Relaxed structures: amorphous Ga9Te69Se22

A learned potential made each cell by melting and quenching, and DFT then relaxed it at 0 K.

A cell of the glass, with its volume free (Ga8Se22Te68), relaxed in r2SCAN+rVV10:
98
Lattice="14.9842 0 0 0 14.9842 0 0 0 14.9842" pbc="T T T"
Te 10.87 5.485 0.065
Te 3.054 6.813 0.057
Te 12.301 2.239 0.354
Te 2.761 14.774 0.37
Se 5.978 4.057 0.509
Te 1.174 10.532 0.49
Te 13.875 13.688 0.464
Te 3.816 11.037 0.738
Te 14.825 5.297 0.776
Te 10.938 11.423 0.972
Te 8.701 9.818 1.053
Se 9.202 2.374 1.723
Te 4.311 5.37 2.022
Se 9.112 6.373 2.054
Te 6.602 2.108 2.165
Se 12.921 8.075 2.185
Te 3.454 1.655 2.338
Ga 13.498 3.655 2.329
Te 12.133 14.835 2.313
Te 5.789 8.281 2.657
Te 6.82 10.877 2.87
Ga 9.609 4.226 3.102
Te 12.46 10.42 3.072
Se 1.029 13.772 3.146
Ga 11.125 6.981 3.398
Te 0.716 6.22 3.746
Ga 14.279 0.363 3.816
Se 11.885 4.669 3.9
Se 14.882 2.621 3.957
Te 2.346 8.877 4.208
Te 2.82 0.004 4.545
Se 7.294 14.691 4.466
Se 10.029 12.109 4.887
Se 10.998 1.197 5.146
Te 4.063 11.032 5.089
Se 8.298 4.283 5.161
Te 2.473 4.538 5.213
Te 6.231 7.364 5.289
Se 10.303 7.977 5.397
Ga 9.457 14.357 5.475
Te 0.329 9.418 6.121
Te 1.073 12.846 6.238
Te 13.638 14.312 6.182
Te 14.097 6.866 6.29
Ga 9.773 2.776 6.442
Ga 6.502 0.544 6.505
Ga 9.57 6.02 6.496
Se 4.695 2.077 6.606
Te 5.753 9.654 6.775
Te 3.573 6.375 6.861
Te 11.368 11.629 6.976
Se 11.019 4.442 7.652
Te 6.237 3.812 7.792
Te 5.62 13.272 7.824
Se 9.698 14.445 7.95
Se 8.2 1.554 8.015
Se 7.796 6.727 8.101
Te 14.43 3.549 8.16
Se 12.645 7.832 8.412
Te 9.425 10.476 8.564
Te 13.361 1.116 8.718
Se 1.436 12.822 8.772
Te 2.082 9.228 9.033
Te 2.088 3.138 9.087
Te 1.817 6.297 9.154
Te 14.64 11.131 9.524
Te 8.04 12.802 9.523
Se 12.698 13.045 9.573
Te 4.701 14.595 10.125
Te 9.146 6.801 10.291
Te 5.426 3.586 10.42
Te 13.061 6.412 10.467
Te 9.948 3.968 10.669
Te 4.475 6.709 10.729
Se 6.399 10.885 10.65
Te 11.284 10.075 11.187
Te 12.057 1.625 11.388
Se 3.224 8.945 11.419
Te 3.906 12.281 11.41
Te 1.257 2.568 11.723
Te 7.267 1.621 11.825
Te 12.707 13.934 11.974
Te 7.064 7.071 12.135
Te 14.683 7.766 12.198
Te 1.525 13.693 12.319
Te 10.135 12.45 12.408
Te 0.618 11.097 12.758
Te 7.503 10.725 13.065
Te 8.87 3.553 13.2
Te 3.408 3.3 13.307
Te 10.397 7.677 13.443
Te 4.779 0.861 13.489
Te 13.256 4.381 13.542
Te 12.701 9.287 13.631
Te 8.827 14.883 13.823
Te 6.713 13.147 14.294
Te 4.955 8.757 14.448
Te 0.103 1.181 14.946

A cell of the glass, with its volume free (Ga10Se22Te70), relaxed in r2SCAN+rVV10:
102
Lattice="15.2194 0 0 0 15.2194 0 0 0 15.2194" pbc="T T T"
Se 5.605 7.818 0.408
Te 6.415 12.695 0.433
Te 0.584 13.547 0.552
Te 11.803 13.474 0.997
Te 4.511 3.667 1.317
Te 9.535 4.701 1.471
Ga 0.822 5.269 1.521
Te 8.235 10.696 1.522
Te 3.761 11.214 1.521
Se 8.717 7.025 1.672
Se 2.29 7.214 1.71
Te 1.119 0.878 1.845
Ga 4.476 6.228 1.864
Te 7.411 14.877 2.048
Te 13.617 5.882 2.231
Te 3.676 0.004 2.25
Te 13.417 10.715 2.312
Te 13.128 3.088 2.668
Te 1.915 3.577 3.325
Te 13.407 15.212 3.364
Ga 5.779 3.8 3.615
Te 14.745 8.611 3.612
Te 1.437 10.698 3.643
Te 10.052 12.554 3.562
Te 10.303 8.089 3.678
Te 6.681 9.912 3.667
Se 5.862 6.277 3.884
Te 8.082 2.648 3.973
Te 10.975 5.703 4.67
Te 11.123 14.805 4.864
Se 3.876 12.718 4.979
Te 14.842 3.054 5.073
Se 2.253 7.113 5.347
Te 14.877 13.137 5.263
Se 4.213 3.399 5.545
Te 7.702 11.805 5.491
Te 3.434 10.187 5.576
Ga 4.287 5.916 5.7
Te 8.689 4.604 5.983
Se 14.191 5.125 6.378
Ga 2.087 13.449 6.394
Te 12.064 9.903 6.464
Se 2.144 0.527 7.123
Te 8.077 14.805 7.108
Te 8.817 7.528 7.245
Se 6.202 10.36 7.282
Te 13.42 14.271 7.321
Te 5.437 0.309 7.524
Se 5.697 6.406 7.556
Ga 1.422 6.992 7.575
Te 5.736 3.051 7.66
Te 10.241 11.552 7.777
Te 11.53 7.553 7.879
Te 1.912 11.547 8.184
Te 9.964 2.216 8.284
Se 14.655 8.023 8.322
Se 2.125 4.803 8.476
Te 14.035 3.92 8.79
Te 0.325 0.281 8.863
Te 5.345 12.154 8.942
Se 2.91 8.407 9.076
Ga 4.006 6.248 9.171
Te 11.421 4.253 9.527
Te 8.024 8.823 9.637
Te 7.966 13.134 9.573
Te 11.146 0.067 9.682
Te 0.493 12.918 10.227
Ga 0.764 8.296 10.295
Te 11.464 11.777 10.437
Se 3.718 14.247 10.829
Ga 2.011 4.833 10.982
Te 10.06 7.458 10.973
Te 5.366 2.712 11.227
Te 12.802 9.587 11.296
Se 4.333 5.569 11.425
Te 1.98 2.303 11.573
Te 14.383 2.375 11.604
Se 0.146 10.281 11.596
Te 5.891 15.185 11.738
Te 8.237 11.108 11.88
Se 0.715 6.592 12.027
Te 5.066 8.549 11.964
Te 11.474 0.903 12.332
Te 7.855 3.533 12.435
Te 5.613 11.147 12.805
Te 13.102 6.167 13.031
Te 2.265 13.854 13.222
Te 8.997 15.02 13.243
Te 8.869 7.382 13.575
Se 6.953 5.533 13.732
Ga 14.219 3.896 13.778
Te 10.691 4.879 14.027
Te 3.497 7.74 14.22
Te 10.327 12.011 14.274
Te 2.629 10.603 14.393
Se 13.701 14.304 14.547
Te 4.451 15.128 14.607
Se 1.15 4.066 14.71
Te 12.226 2.599 15.016
Te 11.116 9.393 14.975
Te 7.674 1.447 15.073
Se 13.629 9.877 15.143

A cell of the glass, with its volume free (Ga8Se22Te68), relaxed in r2SCAN+rVV10:
98
Lattice="14.9666 0 0 0 14.9666 0 0 0 14.9666" pbc="T T T"
Te 7.236 8.219 0.002
Te 0.733 6.499 0.391
Se 2.194 1.05 0.478
Ga 8.85 0.302 0.901
Se 4.943 4.72 0.885
Te 3.38 12.858 0.914
Te 5.23 10.653 1.109
Ga 5.875 2.496 1.241
Se 10.436 5.736 1.221
Te 9.375 9.617 1.377
Se 7.85 13.187 1.494
Te 11.423 0.434 1.596
Se 8.191 2.359 1.925
Te 12.782 5.066 1.908
Te 14.222 13.587 1.943
Te 0.331 2.046 1.956
Te 6.757 6.17 2.005
Se 3.508 8.998 1.994
Te 13.913 8.888 2.25
Te 1.332 4.643 2.39
Se 4.563 1.195 2.856
Te 9.706 7.414 3.037
Te 12.012 10.886 2.995
Te 1.514 12.298 3.11
Ga 5.023 7.776 3.352
Te 12.534 2.927 3.678
Te 10.804 13.945 3.947
Se 5.068 12.646 4.423
Se 6.667 9.11 4.619
Te 1.841 14.826 4.571
Se 3.786 6.232 4.684
Te 14.951 8.312 4.726
Te 3.544 2.611 4.766
Te 13.394 14.409 4.832
Te 7.254 1.264 4.909
Te 6.509 5 5.046
Te 10.852 9.58 5.189
Te 9.392 4.771 5.271
Te 12.824 6.838 5.697
Ga 5.15 10.657 5.786
Te 13.909 4.24 5.857
Se 2.931 9.929 6.148
Ga 6.924 7.282 6.247
Te 8.141 12.758 6.221
Te 3.601 13.617 6.331
Ga 3.284 7.642 6.589
Te 9.258 2.102 6.687
Te 5.201 1.496 6.822
Te 10.667 11.808 6.896
Te 14.754 11.751 7.078
Te 9.36 6.978 7.204
Te 2.451 4.334 7.793
Se 1.516 6.72 7.892
Te 6.385 11.45 8.006
Te 12.239 3.057 8.062
Se 5.287 7.472 8.087
Te 13.199 13.692 8.345
Te 2.323 0.748 8.465
Te 9.474 14.633 8.499
Te 5.072 4.954 8.785
Se 12.613 6.768 9.019
Te 9.312 9.515 9.15
Te 0.351 10.109 9.188
Te 12.126 9.306 9.606
Te 6.448 14.731 9.647
Te 8.103 5.474 10.022
Te 14.892 0.424 10.056
Se 2.256 11.744 10.05
Te 14.213 3.413 10.19
Se 4.195 10.436 10.218
Te 10.483 1.708 10.25
Se 6.843 2.138 10.552
Te 3.771 14.598 10.623
Te 12.247 12.313 10.682
Te 8.298 7.993 11.213
Te 13.251 5.929 11.355
Te 3.027 6.512 11.769
Te 12.276 0.327 11.915
Te 3.52 3.816 12.143
Te 6.634 5.213 12.436
Te 10.93 4.679 12.547
Te 4.859 10.369 12.74
Te 0.84 3.539 12.789
Te 14.379 9.047 12.783
Ga 7.228 1.763 12.919
Se 8.585 11.085 12.938
Te 0.861 0.672 13.275
Te 5.084 13.153 13.284
Se 8.9 0.045 13.391
Te 11.04 11.664 13.488
Te 12.324 2.664 13.75
Se 8.228 3.795 13.842
Te 14.667 12.854 14.056
Ga 7.637 13.01 14.088
Se 5.256 1.291 14.164
Se 2.94 7.266 14.223
Te 12.018 9.116 14.268
Te 1.234 10.594 14.256

A cell of the glass, with its volume free (Ga10Se22Te70), relaxed in r2SCAN+rVV10:
102
Lattice="15.1714 0 0 0 15.1714 0 0 0 15.1714" pbc="T T T"
Te 11.531 0.21 0.039
Ga 9.266 3.418 0.145
Ga 2.02 12.108 0.736
Te 0.324 4.017 0.813
Te 3.868 6.169 0.818
Te 7.956 10.334 1.043
Se 3.472 10.222 1.101
Se 3.816 1.872 1.247
Ga 3.691 14.685 1.512
Se 11.804 9.141 1.565
Ga 14.059 9.981 1.579
Te 9.095 5.573 1.806
Te 9.774 1.443 1.886
Se 0.234 7.876 1.943
Ga 0.095 15.089 1.928
Te 11.946 5.274 2.02
Te 9.376 12.47 2.059
Se 5.814 13.681 2.26
Te 5.889 7.213 2.575
Te 12.939 14.096 2.624
Se 1.857 13.588 2.767
Se 6.145 3.104 2.975
Se 0.221 2.027 3.064
Te 2.356 9.195 3.092
Ga 2.596 2.434 3.2
Te 2.551 5.096 3.4
Te 11.906 3.011 3.647
Ga 5.127 5.092 3.918
Se 14.441 10.804 3.925
Te 8.37 3.803 4.046
Te 11.796 8.166 4.068
Ga 14.482 8.326 4.142
Te 8.074 8.376 4.683
Te 5.695 13.176 4.702
Te 8.363 12.13 4.774
Te 4.281 10.687 5.095
Se 3.57 1.426 5.181
Te 12.071 10.81 5.187
Te 13.756 13.919 5.345
Te 13.482 4.67 5.416
Te 8.105 0.058 5.895
Se 0.816 8.282 5.936
Te 11.921 0.68 6.097
Se 5.502 5.263 6.341
Te 1.302 1.574 6.392
Te 8.934 6.156 6.493
Te 6.404 9.46 6.665
Te 7.259 2.568 6.909
Te 1.422 5.886 6.916
Te 4.073 7.272 6.894
Te 11.739 7.02 7.074
Te 13.273 2.73 7.452
Te 2.585 12.93 7.453
Te 10.638 9.581 7.886
Te 0.408 11.121 7.945
Te 7.016 13.856 8.083
Te 9.425 3.581 8.297
Te 2.619 3.418 8.392
Se 13.823 8.517 8.51
Te 8.381 8.023 8.711
Te 13.669 12.93 8.741
Te 1.695 15.121 8.812
Te 9.434 12.846 9.007
Te 5.026 11.246 9.426
Te 10.85 15.164 9.535
Te 0.836 7.103 9.581
Te 5.501 6.875 9.893
Te 13.73 4.784 9.975
Se 12.514 2.551 10.642
Te 0.884 3.117 10.624
Te 3.252 5.319 10.635
Ga 12.729 8.739 10.651
Te 7.094 9.972 10.883
Te 8.183 3.376 10.956
Se 4.661 1.624 11.295
Te 11.187 6.721 11.421
Se 11.753 10.823 11.37
Te 14.129 12.988 11.474
Te 1.603 13.947 11.648
Te 3.353 11.065 11.704
Te 6.192 14.779 11.819
Ga 10.51 2.664 11.987
Se 14.789 8.463 12.038
Se 10.519 0.227 12.103
Te 6.813 6.142 12.3
Te 8.233 12.107 12.405
Te 3.104 8.498 12.561
Te 2.563 1.297 12.725
Te 9.399 8.119 13.072
Te 13.816 6.566 13.432
Te 11.55 9.86 13.792
Te 7.073 2.949 13.911
Se 11.094 3.958 13.907
Se 0.955 5.575 13.937
Te 5.346 7.923 14.087
Te 7.083 0.194 14.399
Te 14.022 2.239 14.442
Te 6.412 11.859 14.501
Te 10.633 12.813 14.502
Se 3.453 13.526 14.595
Se 0.236 0.109 14.684
Te 14.924 11.408 14.826

A cell of the glass, with its volume free (Ga8Se22Te68), relaxed in r2SCAN+rVV10:
98
Lattice="14.8691 0 0 0 14.8691 0 0 0 14.8691" pbc="T T T"
Te 10.246 1.609 0.393
Se 1.888 8.003 0.352
Te 1.929 11.912 0.589
Se 8.841 8.354 0.734
Te 13.384 13.625 0.878
Se 1.238 4.419 0.961
Se 5.314 9.962 1.214
Te 8.783 12.468 1.232
Te 4.375 0.195 1.321
Se 13.199 7.994 1.356
Te 5.69 5.717 1.71
Te 7.888 1.384 1.801
Se 12.175 4.313 1.847
Te 10.782 10.65 1.993
Te 1.22 0.784 2.389
Te 2.654 3.117 2.714
Te 8.347 5.688 2.715
Te 11.737 6.592 2.953
Te 12.678 12.27 3.188
Te 2.268 11.168 3.314
Te 4.951 13.048 3.262
Te 13.566 1.535 3.376
Te 5.035 8.105 3.428
Te 8.836 14.148 3.45
Te 1.46 6.753 3.64
Te 0.219 9.238 3.888
Te 7.928 8.685 4.385
Te 5.843 1.909 4.775
Te 10.264 2.392 4.965
Te 8.032 4.217 5.098
Te 10.696 9.257 5.075
Te 13.874 5.266 5.197
Se 4.43 14.483 5.294
Te 12.845 0.068 5.601
Te 1.584 13.487 5.741
Te 5.222 6.449 5.762
Te 4.522 10.138 6.128
Te 2.454 6.375 6.245
Te 7.216 10.956 6.162
Te 9.966 12.792 6.195
Te 1.045 3.61 6.432
Se 14.573 11.778 6.563
Te 11.744 4.101 6.776
Te 8.605 0.122 7.121
Te 0.856 9.538 7.258
Te 5.003 2.484 7.353
Te 14.024 1.813 7.552
Te 8.762 6.336 7.752
Te 10.68 8.368 7.777
Te 1.619 0.31 7.972
Te 3.966 11.746 8.333
Te 7.482 3.224 8.355
Te 13.207 6.154 8.738
Te 6.528 12.683 8.762
Te 10.78 0.183 9.017
Te 14.01 13.171 9.057
Te 5.126 5.711 9.177
Se 12.694 10.971 9.381
Se 3.496 7.64 9.521
Se 6.734 9.246 9.821
Se 1.381 9.978 9.755
Te 0.638 4.934 9.874
Se 9.298 12.205 10.189
Te 7.765 6.912 10.415
Te 6.464 0.491 10.605
Se 3.368 13.729 10.823
Te 11.404 5.596 10.871
Te 3.86 3.807 10.978
Te 12.134 2.918 11.135
Te 9.283 1.531 11.184
Te 14.361 8.884 11.175
Ga 11.46 11.986 11.203
Ga 4.714 8.659 11.315
Ga 8.346 10.395 11.336
Te 12.703 14.339 11.359
Se 9.908 8.481 11.503
Te 6.485 3.412 12.009
Te 0.842 6.657 12.095
Te 1.46 12.897 12.297
Se 3.611 10.442 12.354
Ga 4.731 14.711 12.546
Te 0.641 0.612 12.877
Te 5.849 7.113 13.076
Se 11.437 10.884 13.297
Se 7.377 11.171 13.306
Te 3.147 1.804 13.535
Se 13.1 3.087 13.479
Se 9.538 5.076 13.482
Te 9.619 14.542 13.453
Ga 9.954 7.449 13.735
Se 12.429 7.233 14.063
Te 13.869 11.323 14.214
Ga 11.72 4.843 14.439
Ga 6.873 9.146 14.439
Se 5.502 13.518 14.47
Ga 3.367 9.846 14.649
Te 5.968 3.238 14.683
Te 3.117 5.82 14.683

A cell of the glass, with its volume free (Ga10Se22Te70), relaxed in r2SCAN+rVV10:
102
Lattice="15.2065 0 0 0 15.2065 0 0 0 15.2065" pbc="T T T"
Te 12.183 11.264 0.109
Se 8.615 2.373 0.284
Te 8.449 13.913 0.295
Ga 1.064 -0.001 0.384
Ga 0.82 11.067 0.441
Te 6.863 7.549 0.498
Ga 4.687 14.851 0.526
Se 14.687 1.846 0.832
Se 14.917 13.189 0.87
Te 6.273 3.105 1.125
Te 12.51 5.981 1.082
Se 14.552 9.239 1.067
Te 0.292 5.388 1.173
Te 10.052 9.992 1.384
Se 2.847 0.488 1.835
Te 1.387 7.871 2.037
Se 2.72 10.699 1.956
Te 9.867 5.502 2.2
Se 11.513 15.059 2.242
Te 10.206 2.62 2.317
Te 6.565 14.349 2.26
Te 3.221 4.44 2.401
Ga 13.432 1.132 2.872
Ga 14.876 12.929 3.27
Te 12.72 7.694 3.433
Te 5.994 10.272 3.45
Se 12.886 11.727 3.763
Te 5.043 5.924 3.852
Se 12.804 3.179 3.96
Se 7.312 4.797 4.077
Se 15.205 15.17 4.084
Te 8.313 9.097 4.249
Te 1.796 11.571 4.182
Ga 11.409 13.582 4.152
Te 1.655 3.142 4.325
Se 9.067 13.122 4.462
Te 3.689 13.995 4.482
Te 11.025 6.048 4.853
Te 5.318 1.204 5.151
Te 0.791 5.558 5.321
Te 4.534 8.877 5.458
Te 9.186 11.138 6.034
Ga 12.96 2.905 6.347
Te 12.153 9.957 6.3
Se 11.993 14.667 6.256
Te 8.183 1.601 6.395
Ga 14.399 14.977 6.401
Te 5.333 12.974 6.526
Te 14.799 8.847 6.566
Te 7.454 4.258 6.671
Te 12.967 5.403 7.242
Te 6.771 7.828 7.279
Se 0.712 13.332 7.321
Se 14.821 1.867 7.367
Te 10.368 8.077 7.391
Te 3.959 10.855 7.478
Te 4.063 1.444 7.602
Te 10.845 2.087 7.816
Te 3.987 4.491 7.859
Te 1.272 4.993 7.957
Te 4.24 7.42 8.389
Te 10.705 13.282 8.465
Te 10.549 4.73 8.709
Te 12.956 11.661 8.891
Te 0.362 9.609 9.074
Te 6.457 0.663 9.358
Te 7.122 11.164 9.636
Te 0.914 14.46 9.562
Te 7.666 4.254 10.073
Te 7.55 7.015 10.169
Te 13.724 7.772 10.315
Te 10.239 7.934 10.441
Te 3.604 12.867 10.763
Te 9.301 12.39 10.897
Te 14.1 4.175 11.045
Te 2.365 6.463 11.011
Te 3.299 3.794 11.055
Te 14.185 13.024 11.122
Te 4.336 0.407 11.173
Te 8.515 15.044 11.395
Te 11.758 14.673 11.469
Te 11.443 4.264 11.769
Te 4.075 8.571 11.783
Se 14.689 1.936 12.05
Te 5.797 11.613 12.091
Se 13.925 8.426 12.719
Te 12.286 10.542 12.686
Se 1.278 10.879 13.341
Ga 2.539 12.891 13.31
Se 1.49 15.023 13.255
Te 10.038 8.174 13.356
Te 0.834 5.819 13.58
Te 2.666 3.515 13.854
Ga 13.265 1.841 14.029
Se 12.012 14.989 13.963
Te 5.29 1.724 14.092
Te 8.617 6.021 14.224
Se 11.882 3.807 14.316
Te 3.221 8.295 14.459
Se 4.411 12.668 14.735
Te 4.722 5.948 14.89
Te 8.069 11.231 15.073
